Relaxed structures: Na(110) on Mo2C(101) (ζ-Fe2N structure)

The metal film is strained to fit the substrate, and the learned potential PET-MAD placed it. DFT then relaxed the substrate's upper half and the film's two nearest planes, with the rest of the film rigid.

The strained film alone (40 Na atoms), relaxed in r2SCAN+rVV10:
40
Lattice="0 6.0399 0 -21.0592 0 0 0 0 31.3096" pbc="T T F"
Na -19.642 4.058 16.816
Na -11.257 4.051 16.785
Na -2.86 4.07 16.816
Na -13.403 1.044 16.909
Na -0.723 1.03 16.9
Na -17.588 1.052 16.891
Na -9.163 1.074 16.916
Na -4.885 1.094 16.871
Na -15.523 4.075 16.86
Na -7.048 4.077 16.962
Na -7.043 1.285 19.842
Na -17.587 4.314 19.843
Na -13.367 4.305 19.799
Na -9.193 4.304 19.838
Na -4.907 4.314 19.849
Na -0.719 4.322 19.817
Na -19.683 1.302 19.852
Na -15.493 1.292 19.858
Na -11.28 1.291 19.86
Na -2.831 1.299 19.857
Na -17.583 1.569 22.826
Na -13.371 1.569 22.826
Na -9.159 1.569 22.826
Na -4.947 1.569 22.826
Na -0.735 1.569 22.826
Na -19.689 4.589 22.826
Na -15.477 4.589 22.826
Na -11.265 4.589 22.826
Na -7.053 4.589 22.826
Na -2.841 4.589 22.826
Na -19.689 1.569 25.802
Na -15.477 1.569 25.802
Na -11.265 1.569 25.802
Na -7.053 1.569 25.802
Na -2.841 1.569 25.802
Na -17.583 4.589 25.802
Na -13.371 4.589 25.802
Na -9.159 4.589 25.802
Na -4.947 4.589 25.802
Na -0.735 4.589 25.802

The substrate's slab alone (36 C and 72 Mo atoms), relaxed in r2SCAN+rVV10:
108
Lattice="0 6.0399 0 -21.0592 0 0 0 0 31.3096" pbc="T T F"
C -18.768 2.273 5.515
C -11.748 2.273 5.515
C -4.729 2.273 5.515
Mo -20.134 3.778 5.5
Mo -13.114 3.778 5.5
Mo -6.095 3.778 5.5
C -18.765 5.299 5.513
C -11.745 5.299 5.513
C -4.725 5.299 5.513
C -15.323 0.702 5.688
C -8.303 0.702 5.688
C -1.283 0.702 5.688
Mo -20.275 0.759 5.655
Mo -13.255 0.759 5.655
Mo -6.236 0.759 5.655
Mo -17.391 0.756 6.053
Mo -10.371 0.756 6.053
Mo -3.352 0.756 6.053
Mo -17.439 3.776 6.266
Mo -10.419 3.776 6.266
Mo -3.399 3.776 6.266
Mo -15.264 2.311 7.119
Mo -8.244 2.311 7.119
Mo -1.224 2.311 7.119
Mo -15.232 5.34 7.238
Mo -8.212 5.34 7.238
Mo -1.192 5.34 7.238
C -20.81 3.784 7.381
C -13.79 3.784 7.381
C -6.771 3.784 7.381
Mo -19.349 2.242 7.677
Mo -12.329 2.242 7.677
Mo -5.309 2.242 7.677
Mo -19.343 5.309 7.677
Mo -12.323 5.309 7.677
Mo -5.303 5.309 7.677
Mo -17.116 0.716 8.804
Mo -10.096 0.716 8.804
Mo -3.076 0.716 8.804
Mo -17.147 3.813 8.815
Mo -10.127 3.813 8.815
Mo -3.107 3.813 8.815
C -19.188 0.739 9.147
C -12.168 0.739 9.147
C -5.149 0.739 9.147
C -15.678 2.281 9.147
C -8.659 2.281 9.147
C -1.639 2.281 9.147
Mo -14.247 0.736 9.407
Mo -7.227 0.736 9.407
Mo -0.207 0.736 9.407
Mo -14.213 3.756 9.443
Mo -7.194 3.756 9.443
Mo -0.174 3.756 9.443
Mo -19.074 2.298 10.595
Mo -12.054 2.298 10.595
Mo -5.034 2.298 10.595
Mo -19.015 5.33 10.62
Mo -11.995 5.33 10.62
Mo -4.975 5.33 10.62
C -17.616 3.776 10.935
C -10.596 3.776 10.935
C -3.577 3.776 10.935
C -14.084 5.281 10.871
C -7.064 5.281 10.871
C -0.045 5.281 10.871
Mo -16.157 5.297 11.142
Mo -9.137 5.297 11.142
Mo -2.118 5.297 11.142
Mo -16.188 2.252 11.163
Mo -9.168 2.252 11.163
Mo -2.148 2.252 11.163
Mo -20.963 0.688 12.395
Mo -13.943 0.688 12.395
Mo -6.923 0.688 12.395
Mo -21 3.799 12.4
Mo -13.981 3.799 12.4
Mo -6.961 3.799 12.4
C -16.019 0.719 12.646
C -8.999 0.719 12.646
C -1.979 0.719 12.646
C -19.55 2.266 12.64
C -12.531 2.266 12.64
C -5.511 2.266 12.64
Mo -18.079 0.742 12.884
Mo -11.06 0.742 12.884
Mo -4.04 0.742 12.884
Mo -18.051 3.714 12.979
Mo -11.031 3.714 12.979
Mo -4.011 3.714 12.979
Mo -15.786 2.445 13.835
Mo -8.767 2.445 13.835
Mo -1.747 2.445 13.835
Mo -15.966 5.198 14.028
Mo -8.946 5.198 14.028
Mo -1.927 5.198 14.028
Mo -19.975 5.333 14.384
C -17.952 5.327 14.409
Mo -12.955 5.333 14.384
C -10.932 5.327 14.409
Mo -5.936 5.333 14.384
C -3.913 5.327 14.409
Mo -20.21 2.261 14.517
Mo -13.19 2.261 14.517
Mo -6.17 2.261 14.517
C -14.448 3.878 14.706
C -7.428 3.878 14.706
C -0.408 3.878 14.706

The strained film alone (40 Na atoms), relaxed in r2SCAN+rVV10:
40
Lattice="0 6.0399 0 -21.0592 0 0 0 0 31.3096" pbc="T T F"
Na -17.555 2.159 16.815
Na -13.343 2.159 16.815
Na -9.131 2.159 16.815
Na -4.919 2.159 16.815
Na -0.707 2.159 16.815
Na -19.661 5.179 16.815
Na -15.449 5.179 16.815
Na -11.237 5.179 16.815
Na -7.025 5.179 16.815
Na -2.813 5.179 16.815
Na -19.661 2.159 19.791
Na -15.449 2.159 19.791
Na -11.237 2.159 19.791
Na -7.025 2.159 19.791
Na -2.813 2.159 19.791
Na -17.555 5.179 19.791
Na -13.343 5.179 19.791
Na -9.131 5.179 19.791
Na -4.919 5.179 19.791
Na -0.707 5.179 19.791
Na -17.555 2.159 22.768
Na -13.343 2.159 22.768
Na -9.131 2.159 22.768
Na -4.919 2.159 22.768
Na -0.707 2.159 22.768
Na -19.661 5.179 22.768
Na -15.449 5.179 22.768
Na -11.237 5.179 22.768
Na -7.025 5.179 22.768
Na -2.813 5.179 22.768
Na -19.661 2.159 25.744
Na -15.449 2.159 25.744
Na -11.237 2.159 25.744
Na -7.025 2.159 25.744
Na -2.813 2.159 25.744
Na -17.555 5.179 25.744
Na -13.343 5.179 25.744
Na -9.131 5.179 25.744
Na -4.919 5.179 25.744
Na -0.707 5.179 25.744
